Relaxed point defects in AgMoPO6 (P21/c)

Each is one defect in a periodic cell, named by the atoms that it adds and removes. Nearby atoms may have rearranged, and its site needn't be the most stable one. Unless it was free, the lattice is the bulk crystal's, which may come from another functional.

V in place of one Mo atom (Ag16Mo15O96P16V, charge -1), loosely relaxed in r2SCAN:
144
Lattice="-12.6912 0 0.0551 -5.7528 0 12.1111 -6.3456 11.9238 0.0275" pbc="T T T"
O -4.706 8.038 0.103
O -11.039 8.113 0.153
O -7.793 8.796 0.444
O -10.91 5.447 0.525
O -14.171 8.81 0.453
O -4.51 5.343 0.551
O -11.18 0.855 0.835
O -4.873 0.858 0.785
P -14.293 7.328 0.826
P -7.951 7.318 0.808
O -9.878 10.647 1.036
O -16.226 10.616 1.075
O -12.33 10.573 1.228
O -18.665 10.567 1.258
Ag -9.351 2.644 1.382
Mo -14.306 10.717 1.437
Mo -7.946 10.72 1.415
Ag -12.97 2.526 1.458
O -13.033 6.824 1.528
O -6.684 6.768 1.482
P -11.1 11.446 1.545
Ag -6.419 2.614 1.592
Mo -11.091 7.201 1.624
Mo -4.757 7.176 1.6
P -17.435 11.447 1.575
O -1.545 0.461 1.743
Ag -3.184 3.569 1.72
O -7.923 0.465 1.77
O -15.454 7.125 1.815
O -9.101 7.147 1.815
O -11.249 8.407 2.847
O -17.608 8.391 2.86
O -14.364 9.944 2.995
O -8.018 9.952 2.975
O -10.975 11.639 3.044
O -13.92 4.003 3.139
O -7.498 3.975 3.109
O -11.024 5.707 3.083
O -4.614 5.682 3.072
O -17.308 11.615 3.084
O -10.579 2.395 3.306
O -4.331 2.431 3.281
O -12.816 1.16 4.324
O -6.476 1.156 4.317
O -7.703 6.408 4.311
O -14.052 6.417 4.38
Ag -18.736 9.562 4.41
Ag -12.408 9.556 4.378
Mo -10.819 1.205 4.516
Mo -4.481 1.22 4.501
O -15.24 0.806 4.649
Mo -7.652 4.74 4.648
P -17.185 5.478 4.629
P -10.849 5.47 4.562
Ag -15.337 8.491 4.613
Ag -8.982 8.466 4.562
O -8.892 0.755 4.676
Mo -13.991 4.747 4.706
O -9.614 4.588 4.837
O -15.959 4.588 4.93
O -12.06 4.663 5.093
O -5.716 4.688 5.078
P -7.629 1.347 5.32
P -13.971 1.351 5.324
O -10.701 6.789 5.321
O -17.038 6.813 5.358
O -7.807 2.83 5.64
O -17.434 11.317 5.617
O -11.076 11.33 5.593
O -14.121 2.833 5.674
O -10.893 2.098 5.995
O -4.518 2.098 5.977
O -20.173 9.861 6.249
O -13.868 9.864 6.205
O -10.66 9.086 6.476
O -13.681 0.625 6.626
O -7.305 0.638 6.626
O -16.984 9.114 6.577
O -7.74 5.133 6.792
O -14.079 5.119 6.853
P -17.123 10.599 6.919
P -10.783 10.559 6.87
O -19.046 7.237 7.12
O -12.711 7.232 7.099
O -15.153 7.356 7.245
O -8.806 7.365 7.199
P -7.603 6.455 7.534
Mo -17.12 7.174 7.514
Mo -10.784 7.157 7.451
Ag -9.367 3.371 7.612
P -13.952 6.448 7.59
O -9.506 11.067 7.55
O -15.847 11.154 7.571
Ag -15.731 3.376 7.729
Mo -20.262 10.725 7.746
Mo -13.923 10.715 7.711
Ag -12.401 2.449 7.795
O -17.019 5.51 7.833
O -10.68 5.493 7.778
Ag -6.002 2.221 7.937
O -11.932 10.743 7.877
O -18.265 10.818 7.926
O -20.37 9.495 8.946
O -14.131 9.488 8.889
O -10.828 7.906 9.014
O -20.208 6.254 9.094
O -13.867 6.253 9.088
O -17.195 7.913 9.081
O -13.859 0.294 9.17
O -7.427 0.279 9.151
O -10.479 1.931 9.156
O -16.816 2.016 9.275
O -7.364 3.518 9.284
O -13.576 3.548 9.357
O -9.407 4.898 10.346
O -15.734 4.799 10.408
Ag -21.61 8.273 10.41
Ag -15.285 8.476 10.511
O -16.966 11.457 10.462
O -23.299 11.555 10.461
Mo -20.093 4.737 10.554
Mo -13.761 4.756 10.574
Ag -18.277 9.406 10.637
P -13.772 0.527 10.675
P -7.336 0.517 10.658
Mo -10.545 1.207 10.733
O -18.168 5.043 10.658
O -11.828 5.179 10.69
Ag -11.633 9.561 10.734
V -16.89 1.239 10.764
O -12.511 1.382 10.971
O -6.156 1.418 11.006
O -8.618 1.278 11.1
O -14.971 1.334 11.173
P -10.547 4.642 11.34
P -16.891 4.597 11.414
O -19.971 11.114 11.437
O -13.6 11.097 11.415
O -20.307 6.577 11.642
O -14.013 6.578 11.63
O -10.658 3.149 11.665
O -16.986 3.136 11.83
O -20.205 3.877 12.049
O -13.779 3.874 12.054

V in place of one Mo atom (Ag16Mo15O96P16V, charge +1), loosely relaxed in r2SCAN:
144
Lattice="-12.6912 0 0.0551 -5.7528 0 12.1111 -6.3456 11.9238 0.0275" pbc="T T T"
O -4.673 8.065 0.137
O -14.217 8.808 0.389
O -4.506 5.352 0.507
O -7.83 8.771 0.479
O -10.841 5.334 0.629
P -14.27 7.305 0.713
O -11.17 0.807 0.826
O -4.88 0.782 0.788
P -7.936 7.281 0.831
O -16.195 10.597 1.103
O -9.856 10.587 1.101
O -18.648 10.513 1.214
O -12.291 10.455 1.227
O -12.923 6.849 1.281
V -11.035 7.043 1.274
Mo -14.27 10.664 1.45
Mo -7.929 10.671 1.446
Ag -13.022 2.479 1.538
Ag -9.246 2.712 1.496
O -6.656 6.808 1.54
Ag -6.339 2.578 1.643
Mo -4.699 7.167 1.604
P -17.435 11.389 1.582
P -11.1 11.383 1.559
O -1.502 0.419 1.735
O -9.151 7.039 1.746
O -7.85 0.412 1.768
Ag -3.18 3.66 1.787
O -15.375 7.037 1.754
O -17.463 8.365 2.888
O -7.444 4.046 3.011
O -14.278 9.893 3.003
O -7.95 9.937 3.017
O -4.569 5.631 3.066
O -11.206 7.733 3.063
O -17.363 11.585 3.084
O -11.027 11.583 3.065
O -10.623 2.374 3.242
O -13.918 4.016 3.192
O -4.351 2.398 3.279
O -11.44 6.296 3.296
O -12.839 1.196 4.313
O -6.506 1.173 4.326
O -7.603 6.474 4.255
Ag -12.253 9.509 4.303
O -9.663 4.767 4.41
O -14.131 6.435 4.4
Ag -18.675 9.581 4.379
Mo -10.853 1.223 4.499
Mo -4.509 1.198 4.51
O -8.933 0.755 4.622
Mo -7.633 4.798 4.552
P -17.193 5.463 4.627
Ag -15.344 8.548 4.639
O -15.259 0.835 4.668
Mo -14.039 4.775 4.747
P -10.865 5.64 4.673
Ag -8.871 8.472 4.687
O -15.983 4.563 4.985
O -5.74 4.675 5.065
O -12.034 4.761 5.071
P -13.982 1.371 5.332
P -7.696 1.398 5.275
O -17.065 6.798 5.347
O -7.923 2.897 5.501
O -10.557 6.833 5.527
O -11.064 11.29 5.562
O -17.478 11.363 5.628
O -14.112 2.851 5.71
O -10.881 2.163 5.947
O -4.561 2.073 5.993
O -13.835 9.944 6.166
O -20.244 9.845 6.252
O -17.021 9.12 6.515
O -13.663 0.622 6.615
O -7.415 0.753 6.628
O -10.674 9.127 6.635
O -7.927 5.2 6.673
O -14.038 5.159 6.85
P -17.158 10.598 6.9
P -10.796 10.624 6.907
O -19.087 7.205 7.074
O -12.704 7.291 7.144
O -15.169 7.37 7.24
O -8.824 7.415 7.431
P -7.634 6.434 7.536
Mo -17.156 7.171 7.474
Ag -9.458 3.459 7.588
P -13.951 6.491 7.595
Mo -10.791 7.232 7.64
O -15.878 11.132 7.561
O -22.21 11.178 7.612
Ag -15.751 3.427 7.66
Mo -20.291 10.74 7.727
Mo -13.946 10.778 7.667
Ag -6.037 2.342 7.821
Ag -12.382 2.355 7.847
O -17.035 5.515 7.826
O -10.737 5.559 7.938
O -18.296 10.781 7.919
O -11.953 10.917 7.872
O -14.067 9.529 8.841
O -20.097 6.076 9.036
O -17.221 7.935 9.032
O -20.44 9.54 8.953
O -13.885 6.269 9.097
O -13.829 0.33 9.169
O -7.491 0.313 9.156
O -10.447 1.949 9.19
O -16.806 1.952 9.247
O -10.917 7.973 9.201
O -13.656 3.54 9.312
O -7.199 3.448 9.382
O -9.371 4.757 10.335
Ag -15.187 8.294 10.346
O -15.729 4.855 10.434
O -23.244 11.437 10.473
O -16.941 11.457 10.452
Mo -20.083 4.71 10.591
Mo -13.719 4.735 10.554
O -11.793 5.069 10.634
Ag -21.711 8.731 10.596
Ag -18.26 9.408 10.579
Ag -12.038 9.377 10.631
P -13.707 0.513 10.67
P -7.382 0.479 10.658
Mo -16.875 1.173 10.793
Mo -10.518 1.2 10.754
O -18.145 5.121 10.764
O -6.14 1.337 11.006
O -12.487 1.398 10.988
O -14.938 1.297 11.194
O -8.597 1.285 11.166
P -10.521 4.578 11.342
P -16.873 4.585 11.405
O -19.927 11.101 11.423
O -13.629 11.06 11.403
O -20.345 6.589 11.524
O -13.894 6.551 11.622
O -10.64 3.105 11.741
O -16.97 3.118 11.802
O -13.798 3.836 12.018
O -20.15 3.896 12.118
O -16.681 8.052 12.121

V in place of one Mo atom (Ag16Mo15O96P16V, atomic moments summing to 0.9 μB), loosely relaxed in r2SCAN:
144
Lattice="-12.6912 0 0.0551 -5.7528 0 12.1111 -6.3456 11.9238 0.0275" pbc="T T T"
O -4.686 8.034 0.094
O -10.998 8.129 0.172
O -14.169 8.82 0.434
O -4.471 5.341 0.528
O -10.903 5.459 0.527
O -7.812 8.794 0.465
O -11.179 0.831 0.792
O -4.887 0.877 0.776
P -14.27 7.334 0.814
P -7.936 7.305 0.813
O -9.875 10.672 1.048
O -16.225 10.602 1.066
O -18.665 10.547 1.239
O -12.326 10.586 1.244
Ag -12.959 2.551 1.449
Ag -9.376 2.758 1.414
Mo -14.302 10.724 1.443
Mo -7.945 10.715 1.436
Ag -6.41 2.636 1.549
O -6.656 6.773 1.475
O -13.008 6.876 1.549
P -11.102 11.471 1.543
Mo -11.066 7.213 1.64
Mo -4.727 7.171 1.589
P -17.436 11.429 1.56
O -1.514 0.456 1.741
Ag -3.204 3.588 1.734
O -7.946 0.47 1.764
O -15.434 7.128 1.807
O -9.079 7.102 1.819
O -17.582 8.393 2.849
O -11.178 8.423 2.87
O -14.365 9.951 2.997
O -8.006 9.97 2.999
O -10.965 11.686 3.041
O -7.508 3.979 3.089
O -11.017 5.722 3.092
O -4.588 5.683 3.073
O -17.318 11.628 3.06
O -13.956 4 3.152
O -10.574 2.381 3.304
O -4.339 2.455 3.331
O -6.493 1.142 4.314
O -12.833 1.177 4.321
O -7.719 6.414 4.288
O -14.068 6.422 4.383
Ag -12.441 9.396 4.416
Ag -18.733 9.465 4.436
Mo -10.847 1.199 4.516
Mo -4.492 1.204 4.496
Mo -7.655 4.746 4.627
P -17.188 5.48 4.631
P -10.853 5.468 4.57
Ag -15.391 8.48 4.564
Ag -8.999 8.464 4.565
O -8.906 0.725 4.721
O -15.258 0.821 4.665
Mo -14.004 4.754 4.715
O -9.622 4.579 4.84
O -15.969 4.594 4.964
O -12.072 4.66 5.081
O -5.727 4.69 5.06
P -13.981 1.359 5.334
P -7.647 1.368 5.3
O -10.705 6.774 5.349
O -17.064 6.817 5.361
O -7.824 2.839 5.617
O -17.455 11.307 5.599
O -11.096 11.292 5.558
O -14.132 2.836 5.702
O -4.585 2.031 6.031
O -10.909 2.095 5.992
O -13.883 9.846 6.198
O -20.202 9.851 6.229
O -10.673 9.068 6.485
O -13.679 0.614 6.619
O -7.3 0.677 6.643
O -16.974 9.117 6.573
O -7.747 5.137 6.769
P -10.793 10.545 6.844
O -14.068 5.13 6.858
P -17.141 10.597 6.904
O -19.054 7.243 7.113
O -12.714 7.253 7.109
O -8.814 7.349 7.236
O -15.162 7.356 7.255
P -7.598 6.444 7.531
Mo -17.127 7.171 7.519
Mo -10.787 7.151 7.478
O -9.53 11.081 7.529
Ag -9.391 3.44 7.571
P -13.951 6.461 7.597
O -15.856 11.169 7.55
Mo -20.275 10.723 7.719
Mo -13.961 10.691 7.695
Ag -12.375 2.539 7.751
Ag -15.697 3.435 7.792
O -17.032 5.509 7.842
O -10.714 5.487 7.811
O -11.953 10.763 7.846
Ag -5.821 1.634 7.934
O -18.277 10.809 7.915
O -20.399 9.497 8.92
O -14.146 9.487 8.891
O -10.829 7.916 9.034
O -13.885 0.291 9.148
O -10.473 1.93 9.141
O -20.176 6.21 9.084
O -13.858 6.261 9.092
O -17.215 7.914 9.082
O -7.344 0.308 9.151
O -16.967 2.115 9.294
O -7.297 3.458 9.291
O -13.574 3.565 9.338
O -9.382 4.857 10.319
O -15.714 4.794 10.414
Ag -21.562 8.258 10.399
O -23.332 11.596 10.411
Mo -20.065 4.686 10.531
Ag -15.299 8.53 10.547
O -16.993 11.466 10.453
P -13.782 0.533 10.643
Mo -13.733 4.768 10.57
P -7.336 0.518 10.682
Mo -10.568 1.219 10.716
O -18.151 5.031 10.655
O -11.801 5.19 10.672
Ag -18.279 9.399 10.662
V -16.9 1.242 10.814
Ag -11.646 9.541 10.752
O -12.534 1.406 10.936
O -8.623 1.265 11.081
O -15.002 1.355 11.112
O -6.152 1.41 11.065
P -10.524 4.64 11.32
P -16.875 4.609 11.416
O -19.989 11.14 11.434
O -13.607 11.082 11.397
O -20.264 6.561 11.645
O -13.989 6.577 11.627
O -10.668 3.147 11.654
O -16.962 3.148 11.852
O -20.197 3.849 12.038
O -13.741 3.871 12.043
